Relaxed crystal structures

FeCH3PO3·H2O (Pc), relaxed in r2SCAN+rVV10:
{"group": "Pc", "cell": {"a": 4.754, "b": 8.591, "c": 7.194, "beta": 128.06}, "sites": [["Fe", "2a", 0, 0.0241, 0], ["H", "2a", 0.1187, 0.412, 0.4963], ["H", "2a", 0.3463, 0.1982, 0.8863], ["H", "2a", 0.2655, 0.4497, 0.3252], ["H", "2a", 0.5385, 0.2123, 0.1566], ["H", "2a", 0.5734, 0.4608, 0.6376], ["C", "2a", 0.3401, 0.3993, 0.4891], ["P", "2a", 0.4406, 0.1975, 0.503], ["O", "2a", 0.0928, 0.1139, 0.2932], ["O", "2a", 0.3044, 0.214, 1.0022], ["O", "2a", 0.515, 0.1261, 0.7268], ["O", "2a", 0.746, 0.1789, 0.4913]]}

Fe(SO4)(OH) (C2/c), relaxed in r2SCAN+rVV10:
{"group": "C2/c", "cell": {"a": 6.832, "b": 7.847, "c": 7.169, "beta": 116.8}, "sites": [["Fe", "4b", 0, 0.5, 0], ["S", "4e", 0, 0.1624, 0.25], ["O", "8f", 0.1752, 0.0536, 0.4012], ["O", "8f", 0.09, 0.2711, 0.1379], ["O", "4e", 0, 0.5957, 0.25], ["H", "4e", 0, 0.7191, 0.25]]}

FeO(OH) (Pmn21), relaxed in r2SCAN+rVV10:
{"group": "Pmn2_1", "cell": {"a": 2.978, "b": 4.453, "c": 4.933}, "sites": [["Fe", "2a", 0, 0.2823, 0], ["O", "2a", 0, 0.4943, 0.3351], ["O", "2a", 0, 0.0037, 0.6458], ["H", "2a", 0, 0.1772, 0.5191]]}

FeBO3 (R-3c), relaxed in r2SCAN+rVV10:
{"group": "R-3c", "cell": {"a": 4.617, "c": 14.412}, "sites": [["Fe", "6b", 0, 0, 0], ["B", "6a", 0, 0, 0.25], ["O", "18e", 0.2983, 0, 0.25]]}

FeTaO4 (I41md), relaxed in r2SCAN+rVV10:
{"group": "I4_1md", "cell": {"a": 6.596, "c": 6.067}, "sites": [["Fe", "4a", 0, 0, 0], ["Ta", "4a", 0, 0, 0.5131], ["O", "8b", 0, 0.3003, -0.0022], ["O", "8b", 0, 0.3026, 0.5093]]}

Fe2GeO5 (I41/amd), relaxed in r2SCAN:
{"group": "I4_1/amd", "origin": 2, "cell": {"a": 5.516, "c": 12.627}, "sites": [["Fe", "8c", 0, 0, 0], ["Ge", "4b", 0, 0.25, 0.375], ["O", "4a", 0, 0.75, 0.125], ["O", "16h", 0, 0.5151, 0.3009]]}

FeSbO4 (I41md), relaxed in r2SCAN+rVV10:
{"group": "I4_1md", "cell": {"a": 6.527, "c": 6.174}, "sites": [["Fe", "4a", 0, 0, 0], ["Sb", "4a", 0, 0, 0.5178], ["O", "8b", 0, 0.302, 0.0074], ["O", "8b", 0, 0.3068, 0.5176]]}

FeAsO4 (I41md), relaxed in r2SCAN+rVV10:
{"group": "I4_1md", "cell": {"a": 6.28, "c": 5.917}, "sites": [["Fe", "4a", 0, 0, 0], ["As", "4a", 0, 0, 0.5199], ["O", "8b", 0, 0.306, -0.0118], ["O", "8b", 0, 0.3088, 0.5285]]}

FeAlO2(OH)2 (Fdd2), relaxed in r2SCAN+rVV10:
{"group": "Fdd2", "cell": {"a": 9.583, "b": 8.555, "c": 5.895}, "sites": [["Fe", "8a", 0, 0, 0], ["Al", "8a", 0, 0, 0.5295], ["O", "16b", 0.1756, 0.1211, 0.0087], ["O", "16b", 0.1737, 0.1206, 0.5348], ["H", "16b", 0.2386, 0.0249, 0.5259]]}

FeAlO2F2 (I41md), relaxed in r2SCAN+rVV10:
{"group": "I4_1md", "cell": {"a": 6.28, "c": 6.167}, "sites": [["Fe", "4a", 0, 0, 0], ["Al", "4a", 0, 0, 0.5658], ["O", "8b", 0, 0.2969, 0.0249], ["F", "8b", 0, 0.3082, 0.5786]]}

FeOF (I41md), relaxed in r2SCAN:
{"group": "I4_1md", "cell": {"a": 6.485, "c": 6.197}, "sites": [["Fe", "4a", 0, 0, 0], ["Fe", "4a", 0, 0, 0.5565], ["O", "8b", 0, 0.2949, 0.021], ["F", "8b", 0, 0.3076, 0.5324]]}

FeOF (Pmn21), relaxed in r2SCAN+rVV10:
{"group": "Pmn2_1", "cell": {"a": 3.014, "b": 4.612, "c": 4.657}, "sites": [["Fe", "2a", 0, 0.2927, 0], ["O", "2a", 0, 0.5523, 0.3023], ["F", "2a", 0, 0.9518, 0.7004]]}

FeSbO4 (P21/c), relaxed in r2SCAN+rVV10:
{"group": "P2_1/c", "cell": {"a": 6.143, "b": 4.634, "c": 5.57, "beta": 123.62}, "sites": [["Fe", "2a", 0, 0, 0], ["Sb", "2b", 0.5, 0, 0], ["O", "4e", 0.1588, 0.3077, 0.309], ["O", "4e", 0.6503, 0.2959, 0.3085]]}

FeSbO4 (Pnc2), relaxed in r2SCAN+rVV10:
{"group": "Pnc2", "cell": {"a": 5.035, "b": 4.603, "c": 5.58}, "sites": [["Fe", "2a", 0, 0, 0.165], ["Sb", "2b", 0.5, 0, 0.8311], ["O", "4c", 0.8262, 0.2755, 0.3761], ["O", "4c", 0.6682, 0.7361, 0.5977]]}
